Relaxed surfaces of ScSF (P4/nmm)

Miller indices refer to the conventional cell with roughly a = 3.5 Å, c = 6.9 Å. A slab's termination, or an adsorbate's site, needn't be the most stable one. Unless it was free, the lattice is the bulk crystal's, which may come from another functional.

A (211) slab (14 F, 14 S and 14 Sc atoms), relaxed in r2SCAN:
42
Lattice="7.4688 0 0 3.3567 7.17 0 0 0 25.7558" pbc="T T F"
F 3.084 4.42 7.427
S 6.543 5.146 7.835
Sc 4.214 6.09 7.8
F 9.731 6.95 7.964
S 2.172 1.043 8.244
Sc 7.899 7.031 8.925
Sc 2.448 3.452 9.117
S 4.848 2.392 9.481
F 7.878 2.786 9.492
F 8.621 5.099 9.866
S 4.074 5.47 10.093
Sc 6.492 4.244 10.263
Sc 0.848 0.951 10.666
F 6.21 0.158 10.912
S 6.597 6.903 11.106
S 2.479 2.768 11.582
F 6.986 2.37 11.708
Sc 4.914 1.621 12.032
Sc 9.986 5.418 12.194
F 7.942 4.617 12.491
S 4.97 4.218 12.647
S 0.82 0.064 13.109
F 8.674 6.836 13.264
Sc 6.63 6.034 13.562
Sc 8.345 2.661 13.724
F 6.274 1.913 14.048
S 3.311 1.514 14.173
S 2.55 4.549 14.65
F 7.049 4.124 14.844
Sc 4.943 3.331 15.09
Sc 6.767 0.039 15.492
S 5.073 5.982 15.663
F 7.995 6.353 15.89
F 5.382 1.496 16.264
S 0.942 1.89 16.274
Sc 3.343 0.83 16.639
Sc 8.717 4.422 16.831
S 3.618 3.239 17.512
F 6.885 4.502 17.792
S 10.073 6.306 17.921
Sc 4.933 5.362 17.955
F 6.063 7.032 18.328

A (001) slab (4 F, 4 S and 4 Sc atoms), relaxed in r2SCAN:
12
Lattice="3.5405 0 0 0 3.5405 0 0 0 26.2265" pbc="T T F"
S 2.655 2.655 7.357
Sc 0.885 0.885 8.372
F 2.655 0.885 9.828
F 0.885 2.655 9.828
Sc 2.655 2.655 11.298
S 0.885 0.885 12.2
S 2.655 2.655 14.026
Sc 0.885 0.885 14.929
F 2.655 0.885 16.399
F 0.885 2.655 16.399
Sc 2.655 2.655 17.854
S 0.885 0.885 18.87
